Relaxed structures: Fm-3m PbSe(110) on I41/amd ZrSiO4(100)

3 cells of PbSe(110) on 2 of ZrSiO4(100), with [001] along [001]; the film is strained by +1.4% and −2.5% in the plane and −0.4% along its normal. The learned potential PET-MAD placed the film on the substrate, for up to three pairs of terminations. DFT then relaxed up to 6 Å on each side of the interface, with the rest of the substrate held and the rest of the film rigid, and the same atoms of each slab alone.

The strained slab of Fm-3m PbSe(110) alone (33 Pb and 33 Se atoms), relaxed in r2SCAN+rVV10:
66
Lattice="5.9897 0 0 0 13.211 0 0 0 34.56" pbc="T T F"
Se 5.278 1.108 6.546
Se 5.282 5.512 6.546
Se 5.278 9.917 6.546
Pb 2.188 1.109 6.618
Pb 2.185 5.513 6.617
Pb 2.187 9.917 6.618
Se 2.267 3.311 8.52
Pb 5.248 3.31 8.475
Se 2.267 7.715 8.52
Pb 5.248 7.715 8.474
Se 2.266 12.118 8.52
Pb 5.247 12.119 8.475
Pb 2.244 1.109 10.889
Se 5.283 1.109 10.861
Pb 2.237 5.512 10.889
Se 5.291 5.513 10.861
Pb 2.244 9.916 10.889
Se 5.284 9.916 10.861
Se 2.269 3.311 12.949
Pb 5.263 3.311 12.949
Se 2.269 7.714 12.949
Pb 5.263 7.714 12.949
Se 2.269 12.118 12.949
Pb 5.263 12.118 12.949
Pb 2.269 1.109 15.114
Se 5.263 1.109 15.114
Pb 2.269 5.512 15.114
Se 5.263 5.512 15.114
Pb 2.269 9.916 15.114
Se 5.263 9.916 15.114
Se 2.269 3.311 17.278
Pb 5.263 3.311 17.278
Se 2.269 7.714 17.278
Pb 5.263 7.714 17.278
Se 2.269 12.118 17.278
Pb 5.263 12.118 17.278
Pb 2.269 1.109 19.443
Se 5.263 1.109 19.443
Pb 2.269 5.512 19.443
Se 5.263 5.512 19.443
Pb 2.269 9.916 19.443
Se 5.263 9.916 19.443
Se 2.269 3.311 21.608
Pb 5.263 3.311 21.608
Se 2.269 7.714 21.608
Pb 5.263 7.714 21.608
Se 2.269 12.118 21.608
Pb 5.263 12.118 21.608
Pb 2.267 1.111 23.675
Se 5.268 1.11 23.679
Pb 2.267 5.515 23.675
Se 5.268 5.514 23.679
Pb 2.267 9.919 23.675
Se 5.268 9.917 23.679
Se 2.268 3.314 26.043
Se 2.268 7.718 26.043
Se 2.268 12.121 26.043
Pb 5.263 3.313 26.083
Pb 5.263 7.716 26.083
Pb 5.263 12.12 26.083
Pb 2.268 1.115 27.95
Pb 2.268 5.519 27.95
Pb 2.268 9.923 27.95
Se 5.264 1.113 28.004
Se 5.264 5.517 28.004
Se 5.264 9.921 28.004
